Crystal record: Mo4Pd (Fmmm)

This crystal was built from V4Pd (Fmmm; itself a constructed crystal) by replacing V by Mo.

The DFT code relaxed the cell in PBEsol, with the DFT code's soft PAW datasets, plane waves to 420 eV, Gaussian smearing of 0.1 eV. A copy was also relaxed with the machine-learned potential PET-OMat-S.

Computing times, on virtual CPUs of a shared AMD EPYC server
Method | k-points | One run
PBEsol | 14×14×14 | 83 s on 1 CPU
r2SCAN | 14×14×14 | 74 s on 1 CPU
HSE03 | 11×11×11 | 36 s on 12 CPUs
PET-OMat-S | n/a | under 1 s on 1 CPU
One run is the wall time to compute the 5-atom cell from scratch, at fixed geometry with those k-points, plus any analysis of its bands, orbitals and charges, which differs between methods.

A machine-learned potential finds that this structure, once disturbed, distorts and gains at least 14 meV per atom. The density of states is a broadened average over interpolated bands, and can be 20% or more from the value at the Fermi level itself.

Property | PBEsol | PET-OMat-S
Formation energy (eV/atom) | 0.019 | 0.025
Volume per atom (Å³) | 15.13 | 15.63
Density of states at E_F (states/eV per atom) | 0.66 | n/a
Highest phonon at Γ (cm⁻¹) | 265 | 248

It has no band gap in PBEsol, and the states at the Fermi level are mainly Mo d. It has none in HSE03 either.

At 0 K, PBEsol finds it unstable against strain.

The crystal is orthorhombic (Fmmm). Its primitive cell in POSCAR format:
Mo4Pd
1.0
1.5967 2.1553 0
-1.5967 2.1553 0
1.5967 0 10.9927
Mo Pd
4 1
Direct
0.8008 0.1992 0.3985
0.1992 0.8008 0.6015
0.5992 0.4008 0.8015
0.4008 0.5992 0.1985
0 0 0